Relaxed surfaces of V4CdC2 (P-3m1)

Miller indices refer to the conventional cell with roughly a = 2.9 Å, c = 22.9 Å. A slab's termination, or an adsorbate's site, needn't be the most stable one. Unless it was free, the lattice is the bulk crystal's, which may come from another functional.

A (10-15) slab (20 C, 10 Cd and 40 V atoms), relaxed in r2SCAN:
70
Lattice="2.9067 0 0 1.4533 26.2979 0 0 0 24.0032" pbc="T T F"
Cd 1.453 11.983 7.152
Cd 1.453 8.532 7.307
C 1.453 4.691 7.439
V 2.907 6.002 7.541
C 1.453 15.696 7.483
C 2.907 20.824 7.516
V 2.907 17.048 7.638
C 1.453 25.899 7.589
V 1.453 0.947 7.733
V 1.453 22.168 7.651
V 2.907 14.385 7.755
V 1.453 19.472 7.84
V 2.907 3.383 7.891
V 2.907 24.556 7.928
Cd 2.907 10.547 9.374
V 1.453 4.971 9.56
V 1.453 15.759 9.645
V 2.907 20.956 9.667
V 1.453 26.072 9.742
C 2.907 14.361 9.762
C 1.453 19.547 9.806
C 2.907 3.578 9.864
Cd 2.907 7.479 9.934
V 2.907 18.138 9.941
C 2.907 24.674 9.9
V 1.453 2.164 10.03
V 1.453 13.013 9.969
V 1.453 23.274 10.044
V 2.907 3.691 11.84
Cd 1.453 9.33 11.761
V 2.907 14.518 11.79
V 1.453 19.705 11.799
V 2.907 24.842 11.895
C 1.453 2.335 12.05
C 1.453 13.121 11.954
C 2.907 18.306 11.955
C 1.453 23.447 12.048
V 1.453 16.911 12.108
V 2.907 0.938 12.214
Cd 1.453 6.126 12.242
V 2.907 11.764 12.163
V 2.907 22.048 12.204
V 1.453 2.442 14.034
V 1.453 13.291 13.973
V 2.907 18.479 13.959
Cd 2.907 7.976 14.069
C 2.907 11.877 14.139
C 1.453 17.079 14.103
V 1.453 23.615 14.062
C 2.907 1.094 14.241
C 2.907 22.206 14.197
V 2.907 15.681 14.261
V 1.453 20.797 14.337
V 1.453 10.484 14.443
V 2.907 25.995 14.358
Cd 2.907 4.908 14.629
V 2.907 12.072 16.113
V 1.453 17.197 16.075
V 2.907 1.07 16.248
V 2.907 22.281 16.163
V 1.453 14.508 16.27
C 2.907 15.854 16.414
V 2.907 19.585 16.352
V 1.453 24.705 16.365
V 2.907 9.453 16.462
C 1.453 20.929 16.487
C 2.907 26.057 16.521
C 1.453 10.764 16.564
Cd 1.453 6.923 16.696
Cd 1.453 3.472 16.851

A (0001) slab (4 C, 2 Cd and 8 V atoms), relaxed in r2SCAN:
14
Lattice="2.9067 0 0 -1.4533 2.5172 0 0 0 34.9945" pbc="T T F"
Cd 1.453 0.839 7.26
V 0 1.678 9.663
C 0 0 10.751
V 1.453 0.839 11.886
V 0 1.678 14.124
C 0 0 15.253
V 1.453 0.839 16.385
V 0 1.678 18.609
C 0 0 19.742
V 1.453 0.839 20.87
V 0 1.678 23.109
C 0 0 24.243
V 1.453 0.839 25.331
Cd 0 1.678 27.734

A (10-13) slab (20 C, 10 Cd and 40 V atoms), relaxed in r2SCAN with the first 30 atoms held:
70
Lattice="2.9067 0 0 1.4533 24.294 0 0 0 28.0881" pbc="T T F"
V 1.453 22.744 11.628
V 2.907 20.367 11.733
V 2.907 5.362 12.123
Cd 1.453 7.885 12.065
C 1.453 19.03 12.179
C 1.453 4.067 12.582
V 2.907 17.697 12.625
V 1.453 15.304 12.726
V 2.907 2.73 13.027
V 1.453 0.337 13.128
C 2.907 13.967 13.171
V 1.453 12.672 13.63
C 1.453 23.298 13.575
Cd 2.907 10.149 13.688
V 2.907 21.961 14.02
V 1.453 19.584 14.126
V 1.453 4.58 14.515
Cd 2.907 7.103 14.458
C 2.907 18.247 14.571
C 2.907 3.285 14.974
V 1.453 16.914 15.018
V 2.907 14.522 15.118
V 1.453 1.947 15.42
V 1.453 23.849 15.52
C 1.453 13.185 15.564
V 2.907 11.889 16.023
C 2.907 22.516 15.967
Cd 1.453 9.366 16.081
V 1.453 21.179 16.413
V 2.907 18.802 16.518
Cd 1.453 9.278 6.933
V 2.907 6.843 7.52
C 1.453 5.531 7.63
V 2.907 4.326 8.31
Cd 2.907 11.678 8.448
V 1.453 1.891 8.594
C 2.907 0.542 8.706
V 2.907 23.585 9.299
V 1.453 21.163 9.527
V 1.453 6.209 9.658
Cd 2.907 8.765 9.659
C 2.907 19.816 9.666
C 2.907 4.883 10.209
V 1.453 18.557 10.265
V 2.907 16.161 10.529
V 1.453 3.523 10.635
C 1.453 14.813 10.657
V 2.907 1.129 10.783
Cd 1.453 11.053 11.138
V 2.907 13.567 11.17
C 2.907 24.081 11.211
V 2.907 3.679 16.936
C 1.453 17.469 16.932
Cd 1.453 6.173 17.125
V 2.907 16.129 17.366
C 1.453 2.452 17.494
V 1.453 13.739 17.505
V 2.907 1.094 17.615
C 2.907 12.391 17.933
V 2.907 23.002 17.877
V 1.453 11.046 18.539
C 1.453 21.741 18.478
Cd 2.907 8.41 18.577
V 2.907 20.394 18.621
V 1.453 17.992 18.84
C 2.907 16.749 19.439
V 1.453 15.402 19.551
V 2.907 12.997 19.816
V 2.907 10.509 20.493
C 1.453 11.828 20.522

A (10-13) slab (20 C, 10 Cd and 40 V atoms), relaxed in r2SCAN with the first 28 atoms held:
70
Lattice="2.9067 0 0 1.4533 24.294 0 0 0 26.4173" pbc="T T F"
V 1.453 1.947 10.967
C 1.453 13.185 11.111
V 1.453 23.849 11.067
C 2.907 22.516 11.514
Cd 1.453 9.366 11.628
V 2.907 11.889 11.57
V 1.453 21.179 11.96
V 2.907 18.802 12.065
Cd 1.453 6.32 12.397
V 2.907 3.797 12.455
C 1.453 17.465 12.511
C 1.453 2.502 12.914
V 2.907 16.132 12.957
V 1.453 13.739 13.058
V 2.907 1.165 13.359
C 2.907 12.402 13.503
V 2.907 23.066 13.46
C 1.453 21.733 13.907
Cd 2.907 8.584 14.02
V 1.453 11.107 13.962
V 2.907 20.396 14.352
V 1.453 18.019 14.458
V 1.453 3.015 14.847
Cd 2.907 5.538 14.79
C 2.907 16.682 14.903
C 2.907 1.72 15.306
V 1.453 15.349 15.35
V 2.907 12.957 15.45
Cd 1.453 7.794 7.367
C 1.453 19.045 7.662
V 2.907 20.35 7.662
V 2.907 5.319 7.87
C 1.453 4.006 7.97
V 2.907 17.793 8.238
V 1.453 15.369 8.519
V 2.907 2.789 8.639
C 2.907 14.014 8.629
V 1.453 0.376 8.882
Cd 2.907 10.263 8.925
C 1.453 23.325 9.016
V 1.453 12.784 9.159
V 2.907 22.023 9.552
V 1.453 19.599 9.752
V 1.453 4.664 10.002
Cd 2.907 7.255 9.986
C 2.907 18.235 10.158
C 2.907 3.322 10.541
V 1.453 16.893 10.567
V 2.907 14.521 10.73
V 1.453 0.383 15.687
C 1.453 11.582 15.876
V 1.453 22.305 15.85
C 2.907 20.963 16.26
Cd 1.453 7.649 16.431
V 2.907 10.241 16.415
V 1.453 19.6 16.665
V 2.907 17.175 16.865
V 2.907 2.12 17.258
C 1.453 15.873 17.402
Cd 1.453 4.641 17.492
V 2.907 14.528 17.535
C 1.453 0.89 17.788
V 1.453 12.115 17.778
V 1.453 23.829 17.899
V 2.907 21.405 18.179
C 2.907 10.899 18.447
V 1.453 9.585 18.547
V 2.907 18.848 18.755
C 1.453 20.154 18.756
Cd 2.907 7.11 19.051

A (10-12) slab (20 C, 10 Cd and 40 V atoms), relaxed in r2SCAN with the first 40 atoms held:
70
Lattice="2.9067 0 0 0 23.6329 0 0 0 30.0767" pbc="T T F"
C 1.453 0.585 11.828
V 1.453 16.179 11.792
Cd 1.453 8.732 11.886
V 0 6.227 12.199
C 0 14.894 12.371
V 0 22.933 12.406
C 1.453 4.985 12.787
V 1.453 20.579 12.752
V 1.453 13.652 12.959
Cd 0 11.148 13.272
C 0 19.294 13.33
V 0 3.7 13.365
V 1.453 1.33 13.707
V 1.453 18.013 13.91
C 0 0.049 14.287
Cd 0 8.195 14.346
V 0 15.643 14.252
V 1.453 5.691 14.658
C 1.453 14.358 14.83
V 1.453 22.397 14.866
C 0 4.449 15.246
V 0 20.043 15.211
V 0 13.116 15.418
Cd 1.453 10.611 15.731
V 1.453 3.164 15.825
C 1.453 18.758 15.79
V 0 0.794 16.167
V 0 17.477 16.369
V 1.453 15.107 16.711
C 1.453 23.146 16.746
Cd 1.453 7.659 16.805
V 0 5.155 17.118
C 0 13.822 17.29
V 0 21.861 17.325
C 1.453 3.913 17.706
V 1.453 19.506 17.671
V 1.453 12.579 17.878
Cd 0 10.075 18.191
C 0 18.222 18.249
V 0 2.628 18.284
V 0 7.131 7.603
C 1.453 5.818 7.715
V 0 4.732 8.541
V 1.453 2.366 9.03
C 0 1.038 9.278
Cd 0 9.419 9.259
V 1.453 6.811 9.606
V 1.453 23.493 9.997
C 0 5.536 10.35
V 0 21.114 10.483
Cd 1.453 11.705 10.623
C 1.453 19.779 10.77
V 1.453 4.238 10.912
V 0 1.872 11.276
V 0 18.575 11.481
V 1.453 0.231 18.595
V 1.453 16.935 18.801
V 0 14.569 19.164
C 0 22.661 19.307
Cd 0 7.102 19.453
V 1.453 21.326 19.594
C 1.453 13.271 19.726
V 0 18.947 20.08
V 0 11.995 20.471
Cd 1.453 9.387 20.818
C 1.453 17.769 20.799
V 0 16.441 21.047
V 1.453 14.075 21.536
C 0 12.988 22.362
V 1.453 11.676 22.474

A (10-11) slab (20 C, 10 Cd and 40 V atoms), relaxed in r2SCAN with the first 40 atoms held:
70
Lattice="2.9067 0 0 1.4533 23.2272 0 0 0 30.0278" pbc="T T F"
V 1.453 4.947 11.694
V 1.453 21.393 11.799
C 2.907 15.7 12.022
Cd 1.453 9.521 12.192
V 2.907 2.626 12.285
C 2.907 20.177 12.51
V 1.453 14.527 12.738
V 2.907 7.064 12.769
C 1.453 1.414 12.997
V 1.453 18.964 13.222
Cd 2.907 12.07 13.314
C 1.453 5.891 13.485
V 2.907 0.197 13.708
V 2.907 16.644 13.813
V 2.907 4.674 14.196
V 2.907 21.12 14.301
C 1.453 15.427 14.524
Cd 2.907 9.248 14.695
V 1.453 2.353 14.787
C 1.453 19.904 15.012
V 2.907 14.254 15.241
V 1.453 6.791 15.271
C 2.907 1.141 15.499
V 2.907 18.691 15.724
Cd 1.453 11.797 15.817
C 2.907 5.618 15.987
V 2.907 23.152 16.211
V 1.453 16.371 16.315
V 1.453 4.401 16.699
V 1.453 20.847 16.803
C 2.907 15.154 17.027
Cd 1.453 8.975 17.197
V 2.907 2.081 17.29
C 2.907 19.631 17.515
V 1.453 13.981 17.743
V 2.907 6.518 17.773
C 1.453 0.868 18.001
V 1.453 18.419 18.227
Cd 2.907 11.524 18.319
C 1.453 5.345 18.49
V 2.907 3.187 7.7
C 1.453 1.899 7.939
V 2.907 7.528 8.116
C 1.453 6.236 8.328
V 2.907 0.797 8.766
V 2.907 5.195 9.252
Cd 2.907 9.96 9.519
V 2.907 21.682 9.501
V 1.453 2.881 9.866
C 1.453 20.386 9.902
V 1.453 7.394 10.137
C 2.907 1.644 10.549
Cd 1.453 12.365 10.622
V 2.907 19.286 10.748
C 2.907 6.175 10.987
V 1.453 0.429 11.228
V 1.453 16.971 11.513
V 1.453 22.837 18.54
V 2.907 4.081 18.822
V 2.907 16.102 18.808
V 2.907 20.563 19.255
C 1.453 14.873 19.505
Cd 2.907 8.691 19.887
C 1.453 19.467 20.106
V 2.907 13.685 20.381
V 2.907 18.174 20.503
Cd 1.453 11.127 21
V 1.453 15.872 21.216
C 2.907 14.878 22.153
V 1.453 13.583 22.405

A (10-10) slab (20 C, 10 Cd and 40 V atoms), relaxed in r2SCAN with the first 28 atoms held:
70
Lattice="2.9067 0 0 0 23.0904 0 0 0 28.8243" pbc="T T F"
V 0 3.374 12.314
V 0 7.837 12.314
Cd 0 12.873 12.314
V 0 17.474 12.314
V 0 21.977 12.314
C 1.453 2.245 13.154
C 1.453 6.749 13.154
C 1.453 16.342 13.154
C 1.453 20.845 13.154
V 0 1.113 13.993
V 0 5.616 13.993
Cd 0 10.217 13.993
V 0 15.253 13.993
V 0 19.717 13.993
V 1.453 3.374 14.832
V 1.453 7.837 14.832
Cd 1.453 12.873 14.832
V 1.453 17.474 14.832
V 1.453 21.977 14.832
C 0 2.245 15.671
C 0 6.749 15.671
C 0 16.342 15.671
C 0 20.845 15.671
V 1.453 1.113 16.51
V 1.453 5.616 16.51
Cd 1.453 10.217 16.51
V 1.453 15.253 16.51
V 1.453 19.717 16.51
V 0 7.797 7.622
V 0 3.461 7.685
C 1.453 6.534 7.975
C 1.453 2.209 8.067
Cd 0 10.379 8.73
V 0 1.193 9.005
V 0 5.604 9.011
V 1.453 7.883 9.645
Cd 1.453 12.896 9.604
V 1.453 3.38 9.884
V 1.453 22.059 9.964
V 1.453 17.602 10.13
C 0 16.344 10.514
C 0 20.83 10.526
C 0 6.771 10.631
C 0 2.218 10.69
Cd 1.453 10.203 11.422
V 1.453 15.32 11.385
V 1.453 19.754 11.435
V 1.453 1.078 11.495
V 1.453 5.629 11.462
V 0 22.012 17.33
V 0 3.336 17.389
V 0 7.771 17.439
Cd 0 12.888 17.403
V 0 17.461 17.362
C 1.453 20.872 18.134
C 1.453 16.319 18.193
C 1.453 2.261 18.299
C 1.453 6.746 18.31
V 0 5.488 18.695
V 0 1.032 18.86
V 0 19.71 18.94
Cd 0 10.195 19.22
V 0 15.207 19.179
V 1.453 17.486 19.814
V 1.453 21.897 19.819
Cd 1.453 12.712 20.095
C 0 16.556 20.85
C 0 20.881 20.758
V 1.453 19.629 21.139
V 1.453 15.294 21.202

A (01-11) slab (20 C, 10 Cd and 40 V atoms), relaxed in r2SCAN:
70
Lattice="2.9067 0 0 -1.4533 23.2272 0 0 0 27.9366" pbc="T T F"
V 0 8.025 7.571
V 0 3.779 8.108
C 1.453 6.804 8.054
Cd 0 10.713 8.417
C 1.453 2.59 8.633
V 1.453 22.522 8.606
Cd 1.453 13.335 8.89
V 1.453 18.106 9.097
V 0 5.998 9.193
C 0 21.343 9.151
V 0 1.594 9.631
V 1.453 8.333 9.573
C 0 16.914 9.624
V 1.453 20.342 10.147
V 1.453 3.893 10.353
V 1.453 15.947 10.553
C 0 7.341 10.676
V 0 22.652 10.858
Cd 1.453 10.851 11.127
C 0 2.806 11.247
V 0 18.166 11.381
Cd 0 13.588 11.545
V 1.453 6.285 11.615
C 1.453 21.56 11.761
V 1.453 1.753 12.157
V 0 8.584 12.226
C 1.453 17.055 12.248
V 0 20.501 12.666
V 0 4.127 12.782
C 1.453 7.593 13.174
V 0 16.06 13.166
V 1.453 22.858 13.309
C 1.453 3.068 13.709
Cd 0 11.105 13.74
V 1.453 18.348 13.841
V 0 6.517 14.096
Cd 1.453 13.759 14.197
C 0 21.796 14.228
V 0 2.006 14.628
V 1.453 8.804 14.771
C 0 17.271 14.762
V 1.453 20.737 15.155
V 1.453 4.363 15.271
C 0 7.809 15.688
V 1.453 16.28 15.71
V 0 23.112 15.779
C 0 3.304 16.175
V 0 18.579 16.321
Cd 1.453 11.276 16.392
V 1.453 6.698 16.555
C 1.453 22.058 16.689
Cd 0 14.013 16.809
V 1.453 2.212 17.079
C 1.453 17.523 17.261
V 0 8.917 17.384
V 0 20.971 17.584
V 0 4.522 17.789
V 0 0.043 18.305
C 1.453 7.95 18.313
V 0 16.531 18.364
V 1.453 18.866 18.744
C 1.453 3.522 18.786
V 0 6.758 18.839
Cd 0 11.529 19.047
V 0 2.342 19.331
C 0 22.274 19.304
Cd 1.453 14.152 19.519
V 1.453 21.085 19.829
C 0 18.06 19.882
V 1.453 16.839 20.366

A (01-13) slab (20 C, 10 Cd and 40 V atoms), relaxed in r2SCAN:
70
Lattice="2.9067 0 0 -1.4533 24.294 0 0 0 30.5975" pbc="T T F"
V 0 7.822 7.446
Cd 0 10.625 7.862
C 1.453 6.763 8.213
V 0 3.883 8.915
V 1.453 8.581 9.368
V 0 6.255 9.521
C 1.453 2.849 9.706
Cd 1.453 11.47 10.262
V 1.453 23.925 10.423
C 0 7.911 10.649
V 0 2.1 10.901
V 1.453 4.494 11.098
C 0 22.901 11.223
V 1.453 7.12 11.81
V 0 9.516 11.834
V 1.453 19.753 11.895
C 0 3.646 12.208
V 1.453 22.158 12.424
V 1.453 0.272 12.587
Cd 0 12.373 12.673
C 0 18.716 12.679
Cd 1.453 15.088 12.768
C 1.453 8.773 12.992
V 1.453 2.833 13.335
V 0 5.291 13.398
C 1.453 23.712 13.715
V 1.453 17.977 13.801
V 0 7.935 14.139
V 0 20.319 14.119
V 1.453 10.322 14.257
C 1.453 4.475 14.541
V 0 22.887 14.839
V 0 1.039 14.921
C 1.453 19.424 15.213
Cd 1.453 13.077 15.286
Cd 0 15.912 15.312
C 0 9.565 15.384
V 0 3.656 15.677
V 1.453 6.102 15.758
C 1.453 0.22 16.057
V 0 18.667 16.341
V 1.453 8.669 16.479
V 1.453 21.054 16.458
V 0 11.012 16.796
C 0 5.277 16.882
V 1.453 23.698 17.199
V 1.453 1.861 17.263
C 0 20.216 17.606
Cd 0 13.901 17.83
C 1.453 10.273 17.919
Cd 1.453 16.616 17.924
V 1.453 4.423 18.011
V 0 6.831 18.174
C 0 1.049 18.389
V 0 9.236 18.703
V 1.453 19.472 18.763
V 0 21.869 18.787
C 1.453 6.088 19.374
V 1.453 0.2 19.499
V 0 2.595 19.697
C 1.453 21.078 19.949
V 0 5.064 20.175
Cd 0 17.519 20.336
C 1.453 1.846 20.892
V 1.453 22.734 21.077
V 0 20.408 21.23
V 0 0.812 21.683
C 0 22.226 22.385
Cd 1.453 18.364 22.735
V 1.453 21.167 23.151

A (01-12) slab (20 C, 10 Cd and 40 V atoms), relaxed in r2SCAN:
70
Lattice="2.9067 0 0 0 23.6329 0 0 0 29.3766" pbc="T T F"
V 0 7.942 7.497
C 1.453 6.823 8.154
Cd 0 10.669 8.151
V 0 3.891 8.528
C 1.453 2.769 9.189
V 0 6.179 9.4
V 1.453 8.521 9.506
V 0 23.115 9.532
C 1.453 22.003 10.206
V 0 1.883 10.287
V 0 18.784 10.521
C 0 7.694 10.707
Cd 1.453 11.283 10.684
V 1.453 4.239 10.764
Cd 0 14.024 10.842
C 1.453 17.656 11.171
V 0 21.125 11.31
C 0 3.264 11.767
V 1.453 6.762 11.768
V 1.453 23.498 11.753
V 0 9.13 12.076
V 0 16.799 12.205
V 1.453 2.324 12.791
V 1.453 19.096 12.78
C 0 22.516 12.774
V 0 4.756 13.141
C 1.453 8.261 13.14
Cd 0 11.837 13.291
Cd 1.453 14.581 13.467
C 0 18.082 13.766
V 1.453 21.566 13.796
V 0 0.352 14.161
C 1.453 3.812 14.181
V 0 7.295 14.185
V 1.453 9.65 14.579
V 1.453 17.2 14.797
V 0 2.865 15.215
V 0 19.555 15.192
C 1.453 23.038 15.195
V 1.453 5.284 15.581
C 0 8.768 15.611
Cd 1.453 12.27 15.909
Cd 0 15.013 16.086
C 1.453 18.59 16.237
V 0 22.094 16.235
V 1.453 0.894 16.585
C 0 4.334 16.602
V 1.453 7.754 16.596
V 0 10.051 17.171
V 0 17.72 17.3
V 1.453 3.352 17.624
V 1.453 20.088 17.608
C 0 23.587 17.609
V 0 5.726 18.066
C 1.453 9.195 18.205
Cd 0 12.826 18.534
V 1.453 22.611 18.612
Cd 1.453 15.567 18.692
C 0 19.156 18.669
V 0 8.067 18.856
V 0 1.334 19.089
C 1.453 4.847 19.171
V 0 3.736 19.845
V 1.453 18.329 19.87
V 0 20.671 19.976
C 1.453 0.449 20.187
V 0 22.96 20.849
Cd 0 16.181 21.225
C 1.453 20.028 21.222
V 0 18.908 21.88
